Relaxed structures from a DFT study of these cases:
- cleavage on the (211) plane of NaCl (Fm-3m)
- the (211) surface of NaCl (Fm-3m)

They can include metastable forms, forms that only their symmetry keeps from distorting, and reference structures, such as a clean host or a free molecule. Many lattices were held, and may come from another functional. Learned potentials proposed many of the starting structures, and made any amorphous part.

A slab (14 Cl and 14 Na atoms), relaxed in r2SCAN with the first 8 atoms held:
28
Lattice="3.9578 0 0 0 9.6947 0 0 0 27.4" pbc="T T F"
Cl 1.979 1.616 11.963
Na 1.979 6.463 11.963
Na 0 3.232 13.105
Cl 0 8.079 13.105
Na 1.979 0 14.248
Cl 1.979 4.847 14.248
Cl 0 1.616 15.39
Na 0 6.463 15.39
Cl 0 8.255 6.274
Na 0 3.482 6.571
Cl 1.979 4.858 7.418
Na 1.979 9.472 7.413
Na 0 6.626 8.4
Cl 0 1.641 8.453
Na 1.979 3.264 9.728
Cl 1.979 8.089 9.755
Na 0 0.001 10.821
Cl 0 4.858 10.799
Na 1.979 3.23 16.531
Cl 1.979 8.069 16.554
Cl 0 4.837 17.598
Na 0 9.662 17.625
Cl 1.979 1.591 18.9
Na 1.979 6.301 18.952
Na 0 3.454 19.94
Cl 0 8.068 19.935
Na 1.979 9.444 20.782
Cl 1.979 4.671 21.079

A slab (14 Cl and 14 Na atoms), relaxed in r2SCAN with the first 8 atoms held:
28
Lattice="3.9578 0 0 0 9.6947 0 0 0 27.4" pbc="T T F"
Cl 1.98 1.617 11.963
Na 1.98 6.464 11.963
Na 0.001 3.232 13.106
Cl 0.001 8.08 13.106
Na 1.98 0.001 14.248
Cl 1.98 4.848 14.248
Cl 0.001 1.617 15.391
Na 0.001 6.464 15.391
Cl 0.001 0.623 5.506
Na 0.001 3.087 6.365
Na 1.98 0.22 7.213
Cl 1.98 4.738 7.315
Na 0.001 6.313 8.483
Cl 0.001 1.711 8.756
Cl 1.98 8.047 9.456
Na 1.98 3.27 9.738
Na 0.001 9.681 10.803
Cl 0.001 4.903 10.851
Cl 1.98 8.022 16.51
Na 1.98 3.258 16.586
Na 0.001 9.658 17.616
Cl 0.001 4.872 17.921
Cl 1.98 1.516 18.629
Na 1.98 6.608 18.87
Cl 0.001 8.176 20.054
Na 0.001 2.986 20.197
Na 1.98 0.121 21.022
Cl 1.98 2.572 21.898

A slab (28 Cl and 28 Na atoms), relaxed in r2SCAN with the first 16 atoms held:
56
Lattice="7.9157 0 0 0 9.6947 0 0 0 27.4" pbc="T T F"
Cl 1.979 1.617 11.963
Cl 5.937 1.617 11.963
Na 1.979 6.464 11.963
Na 5.937 6.464 11.963
Na 0 3.232 13.106
Na 3.958 3.232 13.106
Cl 0 8.08 13.106
Cl 3.958 8.08 13.106
Na 1.979 0.001 14.248
Na 5.937 0.001 14.248
Cl 1.979 4.848 14.248
Cl 5.937 4.848 14.248
Cl 0 1.617 15.391
Cl 3.958 1.617 15.391
Na 0 6.464 15.391
Na 3.958 6.464 15.391
Cl 0 0.643 5.485
Cl 3.958 0.643 5.485
Na 0 3.11 6.335
Na 3.958 3.11 6.335
Na 1.979 0.246 7.197
Na 5.937 0.246 7.197
Cl 1.979 4.747 7.307
Cl 5.937 4.747 7.307
Na 0 6.314 8.483
Na 3.958 6.314 8.483
Cl 0 1.72 8.743
Cl 3.958 1.72 8.743
Cl 1.979 8.053 9.443
Cl 5.937 8.053 9.443
Na 1.979 3.272 9.739
Na 5.937 3.272 9.739
Cl 0 4.906 10.848
Cl 3.958 4.906 10.848
Na 0 9.669 10.775
Na 3.958 9.669 10.775
Cl 1.979 8.022 16.506
Cl 5.937 8.022 16.506
Na 1.979 3.259 16.579
Na 5.937 3.259 16.579
Na 0 9.655 17.615
Na 3.958 9.655 17.615
Cl 0 4.875 17.911
Cl 3.958 4.875 17.911
Cl 1.979 1.513 18.611
Cl 5.937 1.513 18.611
Na 1.979 6.613 18.871
Na 5.937 6.613 18.871
Cl 0 8.181 20.047
Cl 3.958 8.181 20.047
Na 0 2.987 20.157
Na 3.958 2.987 20.157
Na 1.979 0.123 21.019
Na 5.937 0.123 21.019
Cl 1.979 2.59 21.869
Cl 5.937 2.59 21.869

A slab (28 Cl and 28 Na atoms), relaxed in r2SCAN with the first 16 atoms held:
56
Lattice="7.9157 0 0 0 9.6947 0 0 0 27.4" pbc="T T F"
Cl 1.979 1.617 11.963
Cl 5.937 1.617 11.963
Na 1.979 6.464 11.963
Na 5.937 6.464 11.963
Na 0 3.232 13.106
Na 3.958 3.232 13.106
Cl 0 8.08 13.106
Cl 3.958 8.08 13.106
Na 1.979 0.001 14.248
Na 5.937 0.001 14.248
Cl 1.979 4.848 14.248
Cl 5.937 4.848 14.248
Cl 0 1.617 15.391
Cl 3.958 1.617 15.391
Na 0 6.464 15.391
Na 3.958 6.464 15.391
Cl 3.958 0.596 5.479
Na 0.002 5.546 5.684
Cl 0.002 8.077 6.301
Na 3.958 3.056 6.463
Na 1.975 0.042 7.276
Na 5.943 0.043 7.274
Cl 2.024 4.834 7.259
Cl 5.895 4.834 7.258
Cl 0.001 1.577 8.476
Na 3.959 6.334 8.564
Na 0.001 6.552 8.605
Cl 3.958 1.647 8.739
Na 1.917 3.22 9.627
Na 5.999 3.22 9.627
Cl 2.044 8.067 9.614
Cl 5.873 8.068 9.613
Na 0 0.016 10.76
Cl 3.958 4.837 10.82
Cl 0.001 4.87 10.797
Na 3.958 0.002 10.873
Na 1.979 3.232 16.48
Cl 1.98 8.091 16.533
Na 5.938 3.217 16.594
Cl 5.937 8.058 16.557
Na 4.021 0.013 17.727
Na 7.854 0.013 17.727
Cl 0.065 4.86 17.74
Cl 3.893 4.861 17.74
Cl 1.979 1.587 18.615
Na 5.937 6.376 18.748
Na 1.979 6.594 18.79
Cl 5.937 1.657 18.878
Na 3.963 3.191 20.078
Na 7.91 3.191 20.08
Cl 0.043 8.094 20.095
Cl 3.914 8.094 20.095
Na 1.979 0.177 20.89
Cl 5.936 4.851 21.052
Na 5.936 7.382 21.67
Cl 1.979 2.638 21.874

A slab (28 Cl and 28 Na atoms), relaxed in r2SCAN with the first 12 atoms held:
56
Lattice="7.9157 0 0 0 9.6947 0 0 0 28.5" pbc="T T F"
Na 0.001 3.232 13.106
Na 3.959 3.232 13.106
Cl 0.001 8.079 13.106
Cl 3.959 8.079 13.106
Na 1.98 0 14.248
Na 5.937 0 14.248
Cl 1.98 4.847 14.248
Cl 5.937 4.847 14.248
Cl 0.001 1.616 15.391
Cl 3.959 1.616 15.391
Na 0.001 6.463 15.391
Na 3.959 6.463 15.391
Cl 3.963 0.671 5.591
Na 3.96 3.264 6.421
Cl 2.042 4.854 7.414
Cl 5.877 4.855 7.414
Na 2.158 0.302 7.492
Na 5.765 0.298 7.495
Cl 0.002 1.538 8.5
Na 0.002 6.241 8.464
Na 3.959 6.307 8.59
Cl 3.96 1.764 8.853
Cl 1.989 8.088 9.5
Cl 5.929 8.087 9.502
Na 1.911 3.299 9.669
Na 6.008 3.3 9.669
Na 0 9.687 10.79
Cl 0.001 4.884 10.857
Cl 3.959 4.882 10.902
Na 3.958 9.692 10.871
Cl 1.954 1.604 11.981
Cl 5.963 1.605 11.981
Na 1.98 6.486 11.952
Na 5.937 6.486 11.952
Na 1.98 3.207 16.547
Na 5.936 3.207 16.548
Cl 1.955 8.091 16.518
Cl 5.962 8.091 16.515
Na 3.958 0.006 17.632
Cl 0.005 4.806 17.638
Cl 3.956 4.809 17.595
Na 0.001 0.008 17.711
Na 1.91 6.397 18.832
Na 6.002 6.38 18.798
Cl 1.99 1.608 19.002
Cl 5.928 1.607 19.002
Cl 3.963 7.927 19.646
Na 3.959 3.391 19.915
Na 0 3.455 20.035
Cl 0.001 8.154 19.996
Na 2.158 9.39 21.007
Na 5.764 9.389 21.008
Cl 2.04 4.842 21.088
Cl 5.879 4.847 21.077
Na 3.961 6.429 22.079
Cl 3.959 9.021 22.91
